Relaxed crystal structures

Co3Zn2Ge2 (R-3m), relaxed in r2SCAN:
{"group": "R-3m", "cell": {"a": 3.974, "c": 19.394}, "sites": [["Co", "3a", 0, 0, 0], ["Co", "6c", 0, 0, 0.2629], ["Zn", "6c", 0, 0, 0.1339], ["Ge", "6c", 0, 0, 0.3885]]}

Lu3Mn4Ge4 (Immm), relaxed in r2SCAN:
{"group": "Immm", "cell": {"a": 4.124, "b": 7.079, "c": 13.649}, "sites": [["Lu", "2a", 0, 0, 0], ["Lu", "4j", 0.5, 0, 0.3771], ["Mn", "8l", 0, 0.3078, 0.3249], ["Ge", "4h", 0, 0.1918, 0.5], ["Ge", "4i", 0, 0, 0.2202]]}
